Relaxed structures from a DFT study of B on Si's site at the Lomer edge dislocation in Si (Fd-3m)

They can include metastable forms and reference structures, such as a clean host or a free molecule. Learned potentials proposed many of the starting structures, and made any amorphous part.

The defect in the dipole's cell (BSi559, charge +1), relaxed in r2SCAN:
560
Lattice="19.118 -19.3038 -1.9265 19.1181 19.3038 1.9234 0 0 15.3992" pbc="T T T"
Si 19.197 -17.245 -0.003
Si 21.214 -15.863 -0.004
Si 17.383 -15.84 -0.004
Si 15.895 -11.679 -0.001
Si 19.628 -11.737 -0.003
Si 23.47 -11.727 -0.004
Si 25.449 -10.36 -0.004
Si 14.023 -10.333 0.017
Si 17.784 -10.317 -0.003
Si 21.551 -10.34 -0.004
Si 8.268 -6.479 0.002
Si 12.108 -6.48 0.001
Si 15.819 -6.316 -0.002
Si 19.531 -6.187 -0.004
Si 23.4 -6.155 -0.005
Si 27.354 -6.023 -0.004
Si 31.275 -6.024 -0.003
Si 10.19 -5.243 0
Si 6.486 -5.028 0
Si 13.894 -5.027 0
Si 17.575 -4.815 -0.003
Si 21.397 -4.796 -0.004
Si 25.292 -4.726 -0.004
Si 33.336 -4.729 -0.004
Si 29.314 -4.557 -0.003
Si 8.997 -1.246 -0.001
Si 11.379 -1.246 0
Si 5.409 -0.765 -0.001
Si 14.968 -0.764 -0.001
Si 1.54 -0.706 -0.001
Si 18.844 -0.705 -0.001
Si 22.727 -0.655 -0.002
Si 35.901 -0.657 -0.004
Si 26.683 -0.508 0.008
Si 31.952 -0.509 0.008
Si 12.099 -11.618 0.05
Si 18.848 -18.59 1.921
Si 17.551 -14.481 1.92
Si 21.385 -14.492 1.921
Si 19.513 -13.106 1.92
Si 23.389 -13.13 1.921
Si 15.786 -12.99 1.921
Si 10.189 -9.03 1.924
Si 14.044 -9.023 1.922
Si 17.786 -8.98 1.921
Si 21.554 -8.948 1.92
Si 25.451 -8.925 1.921
Si 29.313 -8.918 1.921
Si 8.262 -7.757 1.925
Si 12.122 -7.758 1.924
Si 15.891 -7.629 1.923
Si 19.63 -7.555 1.921
Si 23.472 -7.559 1.921
Si 27.377 -7.472 1.921
Si 10.188 -3.996 1.924
Si 6.579 -3.725 1.925
Si 13.796 -3.724 1.924
Si 17.379 -3.458 1.921
Si 21.215 -3.425 1.921
Si 25.169 -3.327 1.92
Si 33.461 -3.331 1.92
Si 29.317 -3.096 1.922
Si 8.501 -2.48 1.924
Si 11.876 -2.479 1.926
Si 4.984 -2.099 1.924
Si 15.395 -2.096 1.924
Si 19.196 -2.048 1.924
Si 23.062 -2.009 1.922
Si 35.568 -2.012 1.92
Si 27.065 -1.877 1.923
Si 31.569 -1.878 1.922
Si 7.937 1.897 1.923
Si 12.444 1.897 1.925
Si 3.938 2.024 1.923
Si 16.447 2.023 1.925
Si 20.312 2.057 1.925
Si 24.12 2.106 1.925
Si 34.516 2.107 1.921
Si 27.674 2.55 1.945
Si 30.964 2.551 1.946
Si 10.19 3.115 1.924
Si 6.042 3.347 1.923
Si 14.341 3.345 1.925
Si 18.294 3.437 1.926
Si 22.134 3.461 1.926
Si 25.72 3.735 1.937
Si 32.922 3.733 1.933
Si 8.257 7.491 1.923
Si 12.129 7.49 1.924
Si 16.035 7.573 1.925
Si 19.878 7.563 1.926
Si 23.611 7.623 1.927
Si 10.193 8.935 1.923
Si 14.056 8.941 1.924
Si 17.954 8.959 1.925
Si 21.722 8.984 1.925
Si 25.485 8.972 1.944
Si 29.315 8.992 1.922
Si 23.679 12.987 1.924
Si 16.108 13.144 1.923
Si 19.972 13.112 1.924
Si 18.11 14.504 1.923
Si 21.927 14.485 1.923
Si 27.403 7.688 1.975
Si 29.321 4.133 2.154
Si 19.198 -17.245 3.845
Si 21.214 -15.863 3.845
Si 17.384 -15.84 3.844
Si 15.895 -11.679 3.842
Si 19.628 -11.738 3.844
Si 23.469 -11.727 3.845
Si 12.098 -11.618 3.793
Si 25.449 -10.361 3.846
Si 14.023 -10.334 3.827
Si 17.784 -10.317 3.844
Si 21.551 -10.341 3.845
Si 8.268 -6.479 3.848
Si 12.108 -6.48 3.847
Si 15.819 -6.315 3.846
Si 19.531 -6.187 3.845
Si 23.4 -6.155 3.845
Si 27.354 -6.023 3.846
Si 31.275 -6.025 3.846
Si 10.19 -5.243 3.849
Si 6.487 -5.027 3.849
Si 13.894 -5.027 3.848
Si 17.576 -4.815 3.847
Si 21.398 -4.796 3.846
Si 25.293 -4.725 3.846
Si 33.335 -4.728 3.846
Si 29.315 -4.559 3.846
Si 8.997 -1.246 3.849
Si 5.409 -0.765 3.849
Si 14.968 -0.764 3.848
Si 1.541 -0.707 3.848
Si 18.842 -0.706 3.848
Si 22.725 -0.657 3.847
Si 35.903 -0.66 3.845
Si 26.673 -0.527 3.846
Si 31.962 -0.53 3.845
Si 7.543 0.546 3.848
Si 12.836 0.546 3.85
Si 3.603 0.67 3.848
Si 20.662 0.713 3.849
Si 24.542 0.773 3.848
Si 34.095 0.773 3.844
Si 28.128 1.263 3.845
Si 30.513 1.262 3.845
Si 10.192 4.577 3.849
Si 6.166 4.746 3.848
Si 14.219 4.744 3.85
Si 21.957 4.819 3.85
Si 25.679 5.057 3.847
Si 32.951 5.056 3.844
B 29.311 5.23 3.844
Si 8.229 6.042 3.848
Si 12.155 6.041 3.849
Si 16.114 6.17 3.85
Si 23.726 6.313 3.849
Si 27.635 6.318 3.848
Si 31.001 6.312 3.846
Si 21.717 10.321 3.849
Si 25.454 10.283 3.848
Si 14.056 10.376 3.848
Si 17.952 10.351 3.849
Si 16.035 11.741 3.848
Si 19.875 11.745 3.849
Si 23.612 11.674 3.848
Si 12.13 11.83 3.848
Si 22.117 15.842 3.848
Si 18.29 15.874 3.848
Si 20.308 17.253 3.847
Si 11.379 -1.246 3.85
Si 16.781 0.669 3.85
Si 18.12 4.809 3.85
Si 19.994 6.194 3.85
Si 29.321 4.134 5.535
Si 27.675 2.55 5.744
Si 30.964 2.552 5.744
Si 27.403 7.687 5.719
Si 18.848 -18.589 5.77
Si 17.581 -14.484 5.769
Si 21.397 -14.493 5.77
Si 19.532 -13.104 5.77
Si 23.396 -13.13 5.77
Si 15.826 -12.99 5.768
Si 10.189 -9.022 5.768
Si 14.033 -9.039 5.753
Si 17.784 -8.981 5.769
Si 21.553 -8.948 5.769
Si 25.451 -8.925 5.771
Si 29.313 -8.918 5.771
Si 8.261 -7.756 5.772
Si 12.124 -7.756 5.772
Si 15.882 -7.64 5.765
Si 19.628 -7.555 5.77
Si 23.471 -7.559 5.77
Si 27.377 -7.472 5.771
Si 10.188 -3.997 5.774
Si 6.579 -3.725 5.774
Si 13.796 -3.725 5.773
Si 17.38 -3.458 5.771
Si 21.215 -3.425 5.771
Si 25.169 -3.327 5.771
Si 33.461 -3.33 5.772
Si 29.317 -3.096 5.77
Si 8.501 -2.481 5.774
Si 11.876 -2.48 5.775
Si 4.984 -2.099 5.773
Si 15.395 -2.097 5.774
Si 19.196 -2.048 5.774
Si 23.062 -2.009 5.772
Si 35.568 -2.012 5.77
Si 27.065 -1.877 5.77
Si 31.569 -1.878 5.769
Si 7.937 1.897 5.773
Si 12.444 1.897 5.774
Si 3.938 2.024 5.772
Si 16.447 2.023 5.774
Si 20.312 2.057 5.773
Si 24.119 2.106 5.77
Si 34.516 2.107 5.767
Si 10.19 3.115 5.773
Si 6.043 3.347 5.772
Si 14.341 3.345 5.775
Si 18.294 3.437 5.775
Si 22.134 3.461 5.774
Si 25.72 3.735 5.758
Si 32.922 3.733 5.755
Si 8.257 7.491 5.773
Si 12.129 7.489 5.773
Si 16.035 7.573 5.774
Si 19.878 7.562 5.773
Si 23.611 7.623 5.77
Si 10.193 8.935 5.773
Si 14.056 8.94 5.773
Si 17.954 8.958 5.774
Si 21.723 8.984 5.773
Si 25.485 8.972 5.753
Si 29.315 8.993 5.774
Si 23.679 12.987 5.773
Si 16.108 13.144 5.773
Si 19.972 13.112 5.774
Si 18.109 14.504 5.773
Si 21.927 14.485 5.773
Si 29.314 5.206 7.601
Si 19.201 -17.246 7.695
Si 21.217 -15.863 7.695
Si 17.391 -15.838 7.694
Si 15.9 -11.679 7.693
Si 19.633 -11.736 7.695
Si 23.472 -11.727 7.695
Si 12.121 -11.568 7.69
Si 25.45 -10.36 7.696
Si 10.196 -10.295 7.698
Si 14.048 -10.303 7.693
Si 17.787 -10.316 7.695
Si 21.554 -10.339 7.695
Si 8.267 -6.48 7.697
Si 12.109 -6.481 7.696
Si 15.815 -6.322 7.691
Si 19.53 -6.188 7.695
Si 23.4 -6.155 7.695
Si 27.354 -6.023 7.696
Si 31.275 -6.024 7.696
Si 10.19 -5.245 7.698
Si 6.486 -5.028 7.698
Si 13.895 -5.027 7.698
Si 17.572 -4.819 7.694
Si 21.397 -4.796 7.696
Si 25.292 -4.726 7.695
Si 33.336 -4.729 7.696
Si 29.315 -4.557 7.696
Si 8.997 -1.247 7.699
Si 11.379 -1.247 7.7
Si 5.409 -0.766 7.699
Si 14.968 -0.765 7.698
Si 1.54 -0.708 7.698
Si 18.843 -0.706 7.698
Si 22.727 -0.655 7.695
Si 35.901 -0.658 7.694
Si 26.683 -0.508 7.684
Si 31.952 -0.509 7.683
Si 7.543 0.546 7.698
Si 12.836 0.545 7.7
Si 3.603 0.67 7.697
Si 16.781 0.669 7.7
Si 20.662 0.714 7.699
Si 24.543 0.779 7.695
Si 34.094 0.778 7.692
Si 28.133 1.298 7.67
Si 30.507 1.298 7.67
Si 10.192 4.577 7.698
Si 6.17 4.745 7.697
Si 14.215 4.743 7.699
Si 18.108 4.808 7.7
Si 21.928 4.817 7.699
Si 25.616 5.031 7.688
Si 33.015 5.031 7.684
Si 8.231 6.042 7.698
Si 12.153 6.041 7.699
Si 16.107 6.17 7.699
Si 19.976 6.195 7.699
Si 23.687 6.312 7.696
Si 27.416 6.473 7.684
Si 31.22 6.471 7.682
Si 21.72 10.319 7.697
Si 25.466 10.266 7.68
Si 14.056 10.376 7.698
Si 17.953 10.35 7.698
Si 16.036 11.741 7.698
Si 19.877 11.744 7.698
Si 23.622 11.662 7.69
Si 12.131 11.83 7.698
Si 22.117 15.843 7.698
Si 18.29 15.874 7.698
Si 20.308 17.253 7.697
Si 18.85 -18.59 9.62
Si 17.584 -14.483 9.62
Si 21.398 -14.493 9.62
Si 19.534 -13.103 9.62
Si 23.397 -13.13 9.62
Si 15.832 -12.987 9.62
Si 10.19 -9.017 9.623
Si 14.045 -9.02 9.621
Si 17.786 -8.981 9.62
Si 21.555 -8.947 9.621
Si 25.452 -8.924 9.621
Si 29.313 -8.917 9.622
Si 8.259 -7.752 9.625
Si 12.126 -7.752 9.624
Si 15.892 -7.628 9.623
Si 19.63 -7.555 9.621
Si 23.473 -7.557 9.622
Si 27.377 -7.47 9.622
Si 10.188 -4 9.624
Si 6.579 -3.727 9.624
Si 13.797 -3.727 9.623
Si 17.377 -3.463 9.621
Si 21.215 -3.425 9.62
Si 25.172 -3.32 9.616
Si 33.458 -3.324 9.617
Si 29.317 -3.091 9.618
Si 8.501 -2.483 9.623
Si 11.876 -2.482 9.625
Si 4.984 -2.1 9.623
Si 15.395 -2.098 9.624
Si 19.194 -2.051 9.623
Si 23.062 -2.007 9.62
Si 35.568 -2.01 9.619
Si 27.069 -1.865 9.613
Si 31.564 -1.866 9.612
Si 7.938 1.897 9.623
Si 12.443 1.896 9.624
Si 3.939 2.023 9.622
Si 16.445 2.022 9.624
Si 20.307 2.056 9.623
Si 24.112 2.107 9.621
Si 34.521 2.108 9.617
Si 27.632 2.495 9.615
Si 31.005 2.496 9.616
Si 10.19 3.115 9.623
Si 6.044 3.347 9.622
Si 14.339 3.345 9.625
Si 18.29 3.437 9.625
Si 22.125 3.462 9.625
Si 25.711 3.737 9.618
Si 32.928 3.737 9.614
Si 29.32 4.014 9.581
Si 8.258 7.491 9.623
Si 12.129 7.49 9.623
Si 16.033 7.574 9.624
Si 19.874 7.563 9.624
Si 23.607 7.623 9.621
Si 27.383 7.737 9.616
Si 10.193 8.936 9.623
Si 14.055 8.941 9.624
Si 17.951 8.96 9.624
Si 21.719 8.985 9.623
Si 25.461 9.002 9.619
Si 23.682 12.981 9.617
Si 16.109 13.144 9.623
Si 19.973 13.111 9.623
Si 18.11 14.503 9.623
Si 21.93 14.481 9.62
Si 19.201 -17.247 11.545
Si 21.217 -15.863 11.545
Si 17.391 -15.839 11.545
Si 15.9 -11.679 11.547
Si 19.632 -11.737 11.546
Si 23.472 -11.727 11.545
Si 25.45 -10.36 11.546
Si 10.196 -10.295 11.549
Si 17.787 -10.316 11.546
Si 21.554 -10.34 11.545
Si 19.531 -6.187 11.546
Si 23.403 -6.15 11.545
Si 27.355 -6.02 11.546
Si 31.274 -6.021 11.546
Si 17.573 -4.818 11.55
Si 21.398 -4.795 11.546
Si 25.296 -4.717 11.545
Si 33.332 -4.72 11.546
Si 29.314 -4.553 11.546
Si 8.997 -1.247 11.548
Si 11.379 -1.247 11.549
Si 5.409 -0.766 11.548
Si 14.968 -0.765 11.548
Si 1.541 -0.709 11.547
Si 18.842 -0.707 11.547
Si 22.725 -0.656 11.546
Si 35.903 -0.658 11.544
Si 26.674 -0.525 11.546
Si 31.96 -0.527 11.545
Si 7.543 0.546 11.548
Si 12.835 0.545 11.549
Si 3.603 0.67 11.547
Si 16.78 0.669 11.55
Si 20.66 0.713 11.548
Si 24.54 0.777 11.548
Si 34.096 0.778 11.544
Si 28.129 1.268 11.544
Si 30.509 1.267 11.545
Si 10.192 4.577 11.548
Si 6.171 4.745 11.547
Si 14.214 4.743 11.549
Si 18.107 4.808 11.55
Si 21.924 4.817 11.549
Si 25.607 5.029 11.547
Si 33.024 5.03 11.544
Si 29.315 5.23 11.544
Si 8.231 6.042 11.548
Si 12.153 6.041 11.548
Si 16.106 6.17 11.549
Si 19.973 6.196 11.55
Si 23.681 6.314 11.549
Si 27.402 6.473 11.547
Si 31.233 6.472 11.545
Si 21.718 10.32 11.549
Si 25.454 10.284 11.548
Si 14.055 10.377 11.549
Si 17.951 10.352 11.55
Si 16.034 11.743 11.55
Si 19.875 11.744 11.549
Si 23.611 11.675 11.548
Si 12.13 11.832 11.548
Si 22.12 15.837 11.548
Si 18.29 15.874 11.547
Si 20.31 17.25 11.546
Si 12.12 -11.568 11.553
Si 14.048 -10.303 11.551
Si 8.267 -6.48 11.551
Si 12.109 -6.481 11.551
Si 15.816 -6.321 11.552
Si 10.19 -5.245 11.55
Si 6.486 -5.028 11.55
Si 13.895 -5.027 11.55
Si 18.847 -18.588 13.471
Si 17.581 -14.484 13.471
Si 21.397 -14.493 13.47
Si 19.532 -13.105 13.47
Si 23.396 -13.13 13.47
Si 15.826 -12.991 13.473
Si 10.189 -9.023 13.479
Si 14.033 -9.038 13.489
Si 17.784 -8.981 13.472
Si 21.553 -8.948 13.47
Si 25.451 -8.924 13.47
Si 29.313 -8.917 13.471
Si 8.261 -7.756 13.477
Si 12.124 -7.757 13.477
Si 15.882 -7.64 13.48
Si 19.628 -7.555 13.471
Si 23.471 -7.557 13.469
Si 27.377 -7.471 13.47
Si 10.188 -3.997 13.474
Si 6.579 -3.725 13.475
Si 13.797 -3.725 13.474
Si 17.38 -3.458 13.471
Si 21.216 -3.424 13.471
Si 25.173 -3.32 13.474
Si 33.457 -3.323 13.475
Si 29.317 -3.091 13.473
Si 8.501 -2.48 13.473
Si 11.876 -2.48 13.475
Si 4.984 -2.099 13.474
Si 15.395 -2.097 13.474
Si 19.196 -2.048 13.473
Si 23.062 -2.007 13.473
Si 35.567 -2.01 13.471
Si 27.069 -1.865 13.479
Si 31.564 -1.866 13.478
Si 7.938 1.897 13.472
Si 12.443 1.896 13.474
Si 3.939 2.023 13.472
Si 16.445 2.022 13.474
Si 20.307 2.055 13.473
Si 24.112 2.106 13.474
Si 34.521 2.108 13.47
Si 27.632 2.495 13.473
Si 31.005 2.496 13.474
Si 10.19 3.115 13.473
Si 6.044 3.347 13.472
Si 14.339 3.344 13.474
Si 18.29 3.437 13.475
Si 22.125 3.462 13.475
Si 25.711 3.736 13.476
Si 32.928 3.737 13.473
Si 29.319 4.014 13.508
Si 8.258 7.491 13.473
Si 12.129 7.49 13.473
Si 16.033 7.573 13.474
Si 19.874 7.563 13.475
Si 23.607 7.623 13.476
Si 27.383 7.737 13.478
Si 10.193 8.935 13.473
Si 14.055 8.941 13.473
Si 17.952 8.959 13.474
Si 21.719 8.985 13.475
Si 25.461 9.001 13.477
Si 23.682 12.981 13.479
Si 16.105 13.149 13.473
Si 19.972 13.111 13.474
Si 18.109 14.504 13.473
Si 21.929 14.481 13.475
Si 7.543 0.547 15.398
Si 12.836 0.546 15.399
Si 3.602 0.671 15.398
Si 16.781 0.67 15.4
Si 20.663 0.715 15.4
Si 24.543 0.779 15.4
Si 34.093 0.778 15.396
Si 28.132 1.298 15.418
Si 30.507 1.298 15.419
Si 10.192 4.577 15.398
Si 6.17 4.745 15.397
Si 14.214 4.743 15.399
Si 18.108 4.808 15.4
Si 21.928 4.816 15.4
Si 25.616 5.03 15.405
Si 33.015 5.031 15.403
Si 8.231 6.042 15.397
Si 12.153 6.041 15.398
Si 16.107 6.17 15.399
Si 19.976 6.195 15.4
Si 23.687 6.312 15.401
Si 27.416 6.473 15.411
Si 31.22 6.47 15.409
Si 21.72 10.319 15.4
Si 25.466 10.266 15.415
Si 14.056 10.377 15.398
Si 17.952 10.351 15.399
Si 16.035 11.742 15.397
Si 19.876 11.744 15.399
Si 23.621 11.663 15.405
Si 12.13 11.832 15.397
Si 22.116 15.843 15.398
Si 18.289 15.875 15.398
Si 20.307 17.254 15.396
Si 29.314 5.205 15.487
